Relaxed surfaces of Ti3Mn3Ge2Ga (P-62m)

Miller indices refer to the conventional cell with roughly a = 6.6 Å, c = 3.6 Å. A slab's termination, or an adsorbate's site, needn't be the most stable one. Unless it was free, the lattice is the bulk crystal's, which may come from another functional.

A (11-21) slab (5 Ga, 10 Ge, 15 Mn and 15 Ti atoms, net moment 36.1 μB), relaxed in r2SCAN with the first 15 atoms held:
45
Lattice="7.55 0 0 -1.2105 7.4524 0 0 0 25.6729" pbc="T T F"
Ti 3.778 0.753 10.802
Ti 0.138 3.85 10.802
Ge 6.34 1.535 11.008
Ge 0.499 6.504 11.008
Mn 2.679 3.15 12.243
Ga 4.274 5.025 12.227
Ti 0.858 1.008 12.639
Mn 6.609 5.52 12.828
Mn 4.389 7.409 12.828
Ti 5.488 2.763 13.24
Ti 1.847 5.86 13.24
Ge 3.419 1.061 13.446
Ge 0.499 3.545 13.446
Mn 4.389 5.16 14.682
Ga 5.984 7.034 14.665
Ga 0.96 1.128 7.046
Mn 5.748 6.757 7.54
Mn 3.23 1.634 7.933
Mn 1.095 3.45 7.933
Ti 3.794 4.459 8.031
Ti 6.046 1.853 8.445
Ge 6.403 4.472 8.361
Ti 0.86 6.265 8.445
Ge 3.388 7.037 8.361
Mn 0.918 1.079 9.678
Ga 2.524 2.967 9.865
Ti 5.468 6.428 10.193
Mn 4.909 3.538 10.329
Mn 2.706 5.412 10.329
Ti 2.53 2.975 15.122
Mn 1.974 0.115 15.335
Mn -0.203 1.967 15.335
Ti 4.772 0.399 15.662
Ti -0.371 4.774 15.662
Ge 5.111 3.076 15.836
Ge 2.217 5.538 15.836
Mn 6.057 7.12 17.154
Ga 1.305 1.534 17.352
Ti 4.297 5.051 17.471
Mn 3.675 2.087 17.682
Mn 1.471 3.962 17.682
Ti 6.396 2.481 17.968
Ti 1.423 6.711 17.968
Ge 5.102 0.114 18.39
Ge -0.705 5.055 18.39

A (20-21) slab (10 Ga, 20 Ge, 30 Mn and 30 Ti atoms, net moment 70.8 μB), relaxed in r2SCAN:
90
Lattice="6.6404 0 0 0 18.407 0 0 0 25.9247" pbc="T T F"
Mn 1.625 18.259 7.438
Ge 3.252 4.095 8.013
Ge 0.005 13.229 7.994
Ga 6.584 1.488 8.146
Ga 3.526 10.558 8.21
Ti 4.635 6.299 8.3
Ti 1.304 15.508 8.275
Mn 2.458 12.843 8.437
Mn 5.703 3.801 8.518
Mn 5.885 17.537 8.526
Ti 3.855 1.409 8.6
Mn 2.461 8.382 8.626
Ti 0.589 10.594 8.605
Ge 3.427 17.093 8.643
Ge 6.626 7.976 8.678
Ti 1.399 5.705 9.027
Ti 4.808 14.854 8.991
Mn 1.659 2.799 9.463
Mn 5.024 12.041 9.523
Ti 4.727 9.103 10.317
Ti 1.399 18.321 10.263
Ge 3.305 6.817 10.432
Ge 0.005 16.022 10.426
Mn 5.782 1.795 10.573
Mn 2.515 11 10.593
Mn 5.822 6.473 10.659
Ti 0.559 13.414 10.731
Ga 3.307 13.358 10.716
Mn 2.513 15.721 10.681
Ga 6.638 4.121 10.786
Ti 3.852 4.215 10.758
Ge 3.28 1.624 11.097
Ti 1.334 8.493 11.097
Ge 6.633 10.828 11.098
Ti 4.65 17.694 11.068
Mn 1.655 5.585 11.881
Mn 4.981 14.783 11.852
Ge 6.622 0.417 12.533
Ti 1.377 2.704 12.628
Ge 3.319 9.617 12.563
Ti 4.703 11.918 12.594
Mn 2.455 0.096 12.909
Mn 5.775 4.726 13.015
Ti 3.878 7.014 12.966
Ga 6.614 7.026 12.952
Mn 5.794 9.344 12.95
Mn 2.474 13.885 12.975
Ti 0.558 16.215 12.959
Ga 3.294 16.203 12.973
Ti 4.698 2.118 13.296
Ti 1.383 11.311 13.331
Ge 3.302 4.405 13.391
Ge 6.64 13.612 13.361
Mn 4.975 17.644 14.044
Mn 1.661 8.446 14.072
Ge 6.601 3.198 14.828
Ge 3.313 12.401 14.827
Ti 4.654 14.736 14.828
Ti 1.329 5.535 14.856
Ga 3.318 0.7 15.139
Ti 0.532 0.607 15.167
Mn 5.833 7.508 15.244
Ti 3.879 9.815 15.194
Ga 6.627 9.871 15.209
Mn 5.835 12.229 15.331
Mn 2.502 16.756 15.265
Mn 2.462 3.027 15.352
Ge 3.325 7.207 15.498
Ge 6.625 16.412 15.493
Ti 1.407 14.126 15.608
Ti 4.72 4.908 15.661
Mn 1.703 11.188 16.402
Mn 4.979 2.023 16.462
Ti 1.487 8.375 16.934
Ti 4.72 17.524 16.898
Ge 3.306 15.253 17.247
Ti 0.535 3.413 17.325
Ge 0.107 6.136 17.282
Ti 3.91 12.635 17.319
Mn 5.781 14.847 17.298
Mn 2.383 1.021 17.406
Mn 2.564 5.692 17.399
Mn 5.778 10.386 17.487
Ti 4.624 7.721 17.649
Ti 1.314 16.929 17.624
Ga 0.206 12.671 17.715
Ga 3.264 3.334 17.778
Ge 6.572 0.727 17.912
Ge 3.325 10 17.931
Mn 4.945 4.97 18.487

A (0001) slab (3 Ga, 6 Ge, 9 Mn and 9 Ti atoms, net moment 20.3 μB), relaxed in r2SCAN with the first 9 atoms held:
27
Lattice="6.6404 0 0 -3.3202 5.7507 0 0 0 23.682" pbc="T T F"
Mn 1.683 0 10.943
Mn -0.841 1.457 10.943
Ge 3.32 1.917 10.943
Ge 0 3.834 10.943
Mn 2.479 4.293 10.943
Ga 0 0 12.739
Ti 3.881 0 12.739
Ti 1.38 2.39 12.739
Ti -1.94 3.361 12.739
Mn 1.737 0 7.355
Mn -0.868 1.504 7.355
Ge 3.32 1.917 7.351
Ge 0 3.834 7.351
Mn 2.452 4.247 7.355
Ga 0 0 9.107
Ti 3.886 0 9.145
Ti 1.377 2.385 9.145
Ti -1.943 3.366 9.145
Ge 3.32 1.917 14.499
Ge 0 3.834 14.499
Mn 1.648 0 14.627
Mn -0.824 1.427 14.627
Mn 2.496 4.324 14.627
Ti 3.943 0 16.131
Ti 1.349 2.336 16.131
Ti -1.971 3.415 16.131
Ga 0 0 16.592

A (10-11) slab (8 Ga, 16 Ge, 24 Mn and 24 Ti atoms, net moment 59.1 μB), relaxed in r2SCAN with the first 26 atoms held:
72
Lattice="7.55 0 0 1.7097 11.9276 0 0 0 26.8881" pbc="T T F"
Ge 6.34 3.104 11.413
Ge 3.419 9.068 11.413
Ga 2.565 1.256 11.921
Ti 1.351 3.734 11.921
Ga 7.194 7.22 11.921
Ti 5.981 9.698 11.921
Ge 3.419 5.371 12.428
Ge 8.049 11.335 12.428
Mn 4.159 2.973 12.672
Mn 8.789 8.937 12.672
Ti 5.981 5.089 13.187
Ti 3.061 11.053 13.187
Mn 4.159 0.163 13.444
Mn 1.239 6.127 13.444
Ti 6.701 1.745 13.701
Ti 3.781 7.709 13.701
Mn 1.939 1.886 14.216
Mn 6.569 7.85 14.216
Ge 8.049 3.941 14.46
Ge 5.129 9.905 14.46
Ga 4.274 2.093 14.968
Ti 3.061 4.571 14.968
Ga 1.354 8.057 14.968
Ti 7.691 10.535 14.968
Ge 0.499 0.244 15.475
Ge 5.129 6.208 15.475
Mn 2.641 10.445 7.612
Ti 3.338 0.126 7.924
Ti 7.985 6.091 7.929
Mn 6.08 0.282 8.318
Ge 4.662 2.349 8.282
Mn 3.155 6.191 8.303
Ge 1.745 8.242 8.256
Ga 0.888 0.748 8.562
Ga 5.539 6.23 8.656
Ti 7.076 3.003 8.993
Ti 4.303 8.752 8.984
Ge 1.732 4.408 9.323
Ge 6.38 10.36 9.301
Mn 2.582 2.123 9.636
Mn 7.139 8.002 9.57
Ti 8.936 10.225 10.11
Ti 4.302 4.237 10.163
Mn 4.131 11.274 10.277
Mn 7.111 5.306 10.394
Ti 4.972 0.878 10.675
Ti 2.06 6.858 10.671
Mn 0.223 1.025 11.045
Mn 4.864 6.973 11.048
Mn 5.903 3.778 15.842
Mn 2.969 9.769 15.839
Ti 7.723 5.915 16.226
Ti 4.794 11.903 16.205
Mn 5.836 0.976 16.484
Mn 2.954 7.006 16.612
Ti 0.857 2.555 16.707
Ti 5.463 8.521 16.783
Mn 3.696 2.599 17.307
Mn 8.207 8.602 17.26
Ge 2.328 4.649 17.547
Ge 6.89 10.666 17.604
Ti 4.854 5.332 17.92
Ti 1.822 11.531 17.893
Ga 6.066 2.776 18.228
Ga 2.809 9.065 18.315
Ge 2.075 1.154 18.596
Mn 7.593 4.614 18.583
Mn 4.57 10.69 18.577
Ge 6.873 6.991 18.652
Ti 4.577 0.811 18.959
Ti 1.895 6.716 18.971
Mn 4.586 7.707 19.287
